Relaxed structures from a DFT study of the gas-phase oxidative addition Pt(CH3)2(cod) + NH3 → PtH(CH3)2(NH2)(cod); cod: 1,5-cyclooctadiene

They can include metastable forms and fragments. Learned potentials proposed many of the starting structures.

A free molecule (10 C, 21 H, 1 N and 1 Pt atoms, singlet), relaxed in ωB97X-D3(BJ):
33
pbc="F F F"
Pt 0.658 -0.615 -0.204
C 1.182 -1.774 -1.813
H 0.316 -1.901 -2.483
H 1.527 -2.77 -1.505
H 1.991 -1.275 -2.367
C 2.355 -1.318 0.722
H 3.162 -1.45 -0.013
H 2.188 -2.277 1.232
H 2.683 -0.573 1.466
C 0.197 1.12 1.311
H 1.221 1.407 1.558
C -0.295 -0.042 1.851
H 0.348 -0.595 2.541
C -1.74 -0.494 1.803
H -2.304 0.009 2.61
H -1.756 -1.569 2.035
C -2.45 -0.262 0.455
H -2.904 0.74 0.428
H -3.289 -0.971 0.379
C -1.577 -0.427 -0.782
H -1.738 -1.333 -1.371
C -0.892 0.607 -1.384
H -0.564 0.457 -2.418
C -0.817 2.032 -0.885
H -1.715 2.581 -1.223
H 0.055 2.491 -1.366
C -0.654 2.184 0.639
H -0.185 3.16 0.833
H -1.634 2.216 1.137
H -0.031 -1.951 0.307
N 1.887 0.97 -0.928
H 2.832 0.745 -0.626
H 1.941 0.876 -1.94
